Relaxed structures: amorphous SiO2/HfO2 with an oxide layer of 75% Tb and 25% Sr

Each slab has the added oxide between SiO2 below and HfO2 above. Learned potentials melted, quenched and relaxed it. DFT then relaxed only its middle, for up to 12 steps.

A slab (Hf24O107Si24Sr2Tb6), relaxed in r2SCAN:
163
Lattice="10.5 0 0 0 10.5 0 0 0 29" pbc="T T F"
O 4.651 5.591 5.134
O 7.371 4.934 5.162
O 6.246 7.569 5.349
O 1.428 1.684 5.41
O 9.384 2.866 5.404
O 2.756 3.813 5.371
O 9.777 0.232 5.674
Si 6.162 5.963 5.652
O 4.251 1.66 5.836
Si 10.389 1.69 5.978
O 6.855 2.518 6.014
Si 8.045 3.649 5.991
Si 3.29 5.213 5.953
O 2.093 6.323 5.965
O 6.211 10.37 5.975
Si 2.782 2.344 6.059
O 8.3 8.687 6.122
O 0.492 8.458 6.312
Si 6.706 8.83 6.295
Si 5.757 1.38 6.45
Si 9.676 9.382 6.558
Si 1.117 7.121 7.004
O 6.214 5.723 7.257
O 8.59 4.231 7.431
O 3.717 4.89 7.483
O 10.267 6.33 7.49
O 10.495 1.789 7.61
O 2.528 2.356 7.677
O 6.161 8.542 7.792
O 5.701 1.542 8.062
O 9.468 9.701 8.129
O 0.676 4.146 8.294
Si 9.78 4.975 8.256
Si 5.046 5.304 8.289
O 2.06 7.514 8.275
Si 1.121 2.605 8.451
Si 5.295 8.228 9.1
O 3.916 9.082 9.095
O 5.583 4.039 9.159
O 4.916 6.623 9.226
Si 5.612 2.416 9.398
O 1.248 9.718 9.379
Si 2.405 8.562 9.459
Si 10.149 9.441 9.55
O 9.142 5.346 9.676
O 9.768 7.934 9.989
O 1.18 2.375 10.107
O 4.287 2.058 10.263
O 6.892 2.058 10.341
O 6.234 8.637 10.363
O 9.536 10.46 10.623
Si 9.449 6.544 10.731
O 2.34 7.949 10.909
O 0.332 6.151 11.482
Si 1.216 2.413 11.746
O 8.184 6.587 11.735
Si 4.236 2.454 11.843
Si 5.742 8.526 11.907
Si 7.039 1.993 11.962
O 4.533 3.977 12.135
O 5.002 7.091 12.116
Si 9.541 0.196 12.221
Tb 6.25 5.299 12.197
O 4.543 9.559 12.251
O 2.72 2.052 12.353
O 8.092 0.911 12.529
O 0.202 1.36 12.457
O 5.512 1.584 12.543
O 7.486 3.429 12.503
O 0.814 3.812 12.539
Si 0.726 5.449 12.875
Tb 3.038 8.032 12.851
O 6.802 8.809 13.091
O 9.781 9.402 13.114
O 2.105 6.02 13.499
Tb 8.605 7.638 13.734
O 10.023 5.787 13.904
Tb 5.25 10.274 14.242
O 6.894 5.637 14.279
O 2.886 9.984 14.277
Sr 8.818 3.845 14.4
O 4.458 7.386 14.973
O 4.817 1.82 15.281
Sr 2.476 2.281 15.263
O 7.095 0.202 15.559
Tb 2.645 6.203 15.677
Hf 5.997 6.489 15.838
O 7.736 7.667 15.768
Si 2.638 9.618 15.831
O 1.305 4.331 16.103
O 1.843 8.231 16.091
O 4.491 5.002 16.244
Hf 6.311 1.755 16.467
O 7.769 3.169 16.488
O 4.151 9.773 16.471
O 1.75 0.275 16.624
Tb 7.786 9.233 17.236
O 5.89 7.923 17.678
O 6.517 5.401 17.836
O 9.659 5.46 17.934
O 9.562 10.477 17.917
O 6.243 0.246 17.956
O 2.669 5.909 18
Hf 1.08 4.294 18.054
Hf 4.326 4.342 18.131
O 5.561 2.734 18.245
O 2.733 3.197 18.181
Hf 8.157 4.116 18.232
Hf 0.933 9.755 18.226
O 10.136 2.924 18.445
Hf 4.637 9.367 18.429
O 2.728 8.917 18.634
O 0.588 7.938 19.126
O 8.056 7.829 19.152
Hf 6.291 6.727 19.434
Hf 9.528 1.3 19.524
O 7.888 2.646 19.552
Hf 9.623 6.658 19.57
Hf 2.576 7.086 19.594
Hf 6.245 1.38 19.65
O 4.554 7.802 19.801
O 0.799 0.283 19.889
O 4.606 5.271 19.901
O 4.646 0.163 19.995
O 7.946 5.365 20.017
O 0.984 5.479 19.969
O 7.885 0.176 20.051
O 2.708 1.354 21.664
O 6.202 1.352 21.658
O 9.711 1.355 21.656
O 2.708 6.603 21.66
O 6.206 6.603 21.66
O 9.709 6.606 21.658
O 6.203 4.082 21.849
O 2.706 4.08 21.854
O 9.705 4.084 21.851
O 2.709 9.329 21.852
O 6.205 9.332 21.856
O 9.708 9.335 21.852
Hf 0.955 5.2 22.143
Hf 4.455 5.201 22.145
Hf 7.955 5.201 22.143
Hf 4.456 10.45 22.149
Hf 7.956 10.449 22.143
Hf 0.959 10.451 22.145
Hf 2.706 2.616 23.245
Hf 6.204 2.615 23.239
Hf 9.706 2.614 23.238
Hf 2.706 7.865 23.243
Hf 6.206 7.864 23.244
Hf 9.707 7.867 23.24
O 0.956 1.326 23.615
O 4.457 1.327 23.618
O 7.957 1.325 23.609
O 0.957 6.577 23.612
O 4.456 6.576 23.615
O 7.957 6.576 23.612
O 0.954 3.767 23.669
O 4.456 3.768 23.671
O 7.953 3.765 23.665
O 0.957 9.019 23.67
O 4.455 9.017 23.676
O 7.956 9.017 23.669

A slab (Hf24O107Si24Sr2Tb6), relaxed in r2SCAN:
163
Lattice="10.5 0 0 0 10.5 0 0 0 30" pbc="T T F"
O 0.847 8.879 5.443
O 0.932 1.259 5.659
O 0.265 6.257 5.77
O 2.784 7.264 5.785
Si 1.23 7.497 6.213
Si 0.783 10.255 6.294
O 1.045 3.868 6.364
O 8.918 4.305 6.432
O 5.348 8.243 6.395
O 4.71 5.647 6.523
Si 4.135 7.156 6.642
Si 10.377 4.962 6.677
Si 1.398 2.364 6.788
O 9.794 10.191 6.89
O 8.168 1.87 7.013
O 2.973 2.084 7.089
O 4.761 0.127 7.179
O 6.418 3.913 7.21
O 2.071 10.156 7.312
Si 7.937 3.423 7.387
O 7.31 9.97 7.395
Si 5.804 9.42 7.463
Si 8.584 0.428 7.637
Si 3.33 0.616 7.719
Si 5.347 4.935 7.839
O 1.03 7.616 7.843
O 0.608 2.029 8.169
O 10.328 5.417 8.239
O 3.703 7.353 8.201
O 4.253 4.157 8.748
O 5.888 6.121 8.861
O 8.192 3.64 8.96
Si 0.256 6.779 9.008
O 5.713 8.797 8.967
O 9.165 0.664 9.159
O 3.46 0.611 9.326
Si 4.938 7.411 9.257
Si 10.478 1.636 9.57
O 9.457 7.525 9.678
O 1.42 6.53 10.129
Si 4.19 3.613 10.293
O 5.496 2.622 10.411
O 1.02 0.767 10.489
O 10.085 2.913 10.471
Si 8.738 3.852 10.455
Si 2.655 1.091 10.61
O 2.835 2.686 10.595
O 4.112 7.18 10.632
O 8.864 5.382 10.918
Si 8.824 6.999 11.139
Si 2.579 6.855 11.254
O 4.185 4.687 11.428
O 7.322 7.734 11.397
O 7.817 3.186 11.582
Si 6.408 2.404 11.734
Sr 8.979 10.093 11.701
O 3.388 0.246 11.773
O 2.336 8.406 11.809
O 6.663 0.865 12.062
O 9.717 7.545 12.311
O 2.307 6.022 12.589
O 5.098 8.918 12.623
Si 3.441 9.27 12.561
Si 6.582 8.157 12.853
O 5.665 3.008 13.073
Tb 3.536 4.351 13.541
O 7.619 9.226 13.562
Tb 4.877 0.879 13.658
O 6.431 6.813 13.714
O 3.029 2.148 13.853
O 10.14 10.135 13.855
O 3.09 9.729 14.052
Sr 0.425 6.864 14.263
Si 8.881 9.526 14.706
Tb 1.601 0.83 14.872
O 1.814 4.753 15.011
Tb 6.686 3.428 15.068
O 4.518 5.835 15.136
Si 5.933 6.626 15.314
O 6.004 1.26 15.38
O 0.099 2.561 15.431
O 9.141 8.21 15.571
O 8.349 0.179 15.717
O 4.765 3.361 15.94
Si 0.657 4.026 15.88
O 9.883 5.04 15.96
O 6.998 5.51 15.977
O 6.02 8.031 16.039
O 3.13 0.88 16.66
O 7.947 3.045 16.806
O 0.604 0.508 16.884
Hf 9.3 1.444 16.988
Hf 4.932 1.52 17.024
Tb 3.596 4.806 17.059
O 1.45 3.856 17.319
Tb 7.525 8.836 17.395
Hf 8.432 5.03 17.458
O 5.912 0.025 18.016
O 4.484 6.262 18.314
O 8.925 10.472 18.293
Hf 1.895 0.688 18.393
O 4.521 2.915 18.45
O 8.05 6.854 18.358
O 10.194 5.605 18.593
O 9.781 2.684 18.682
O 3.458 10.155 19.198
Hf 0.793 4.02 19.277
O 7.861 4.488 19.46
O 1.98 2.248 19.634
O 2.613 4.743 19.69
O 0.889 10.004 19.658
O 7.322 9.002 19.83
Hf 5.724 10.191 19.953
Hf 8.998 6.313 20.09
Hf 3.898 6.394 20.127
O 2.192 7.44 20.114
Hf 9.104 9.992 20.221
O 7.331 1.121 20.269
Hf 3.814 3.028 20.291
Hf 8.478 2.712 20.364
Hf 2.472 9.226 20.642
O 9.784 8.086 20.766
O 4.64 8.35 20.778
O 4.728 1.269 20.869
O 9.878 1.272 20.904
O 10.043 4.556 20.857
O 4.852 4.673 20.872
O 3.458 2.927 22.461
O 8.705 2.925 22.457
O 3.453 6.419 22.463
O 8.702 6.419 22.465
O 3.456 9.918 22.464
O 8.704 9.916 22.463
O 0.73 2.922 22.657
O 5.981 2.92 22.653
O 0.728 6.421 22.666
O 5.979 6.419 22.66
O 0.73 9.918 22.66
O 5.98 9.919 22.657
Hf 4.868 1.171 22.947
Hf 10.118 1.17 22.944
Hf 4.864 4.67 22.945
Hf 10.115 4.67 22.95
Hf 4.865 8.168 22.947
Hf 10.115 8.17 22.953
Hf 2.202 2.921 24.045
Hf 7.452 2.921 24.041
Hf 2.201 6.419 24.049
Hf 7.45 6.418 24.048
Hf 2.201 9.918 24.048
Hf 7.45 9.918 24.046
O 3.495 1.172 24.416
O 8.744 1.172 24.411
O 3.493 4.67 24.419
O 8.744 4.669 24.421
O 3.492 8.169 24.418
O 8.742 8.17 24.423
O 1.055 1.171 24.471
O 6.305 1.172 24.471
O 1.052 4.668 24.477
O 6.303 4.669 24.471
O 1.052 8.172 24.48
O 6.302 8.17 24.473
